Relaxed crystal structures

Y3S4 (I-43d), relaxed in r2SCAN:
{"group": "I-43d", "cell": {"a": 8.318}, "sites": [["Y", "12a", 0.375, 0, 0.25], ["S", "16c", 0.0703, 0.0703, 0.0703]]}

Zr3S4 (Pm-3m), relaxed in r2SCAN:
{"group": "Pm-3m", "cell": {"a": 5.172}, "sites": [["Zr", "3c", 0, 0.5, 0.5], ["S", "1b", 0.5, 0.5, 0.5], ["S", "3d", 0.5, 0, 0]]}

Ti3S4 (P63/m), relaxed in PBEsol:
{"group": "P6_3/m", "cell": {"a": 9.39, "c": 3.338}, "sites": [["Ti", "6h", 0.4869, 0.1323, 0.25], ["S", "2c", "1/3", "2/3", 0.25], ["S", "6h", 0.357, 0.3054, 0.25]]}

W3S4 (R-3), relaxed in r2SCAN:
{"group": "R-3", "cell": {"a": 9.252, "c": 10.871}, "sites": [["W", "18f", 0.0148, 0.1748, 0.3894], ["S", "6c", 0, 0, 0.217], ["S", "18f", 0.0169, 0.3799, 0.2483]]}
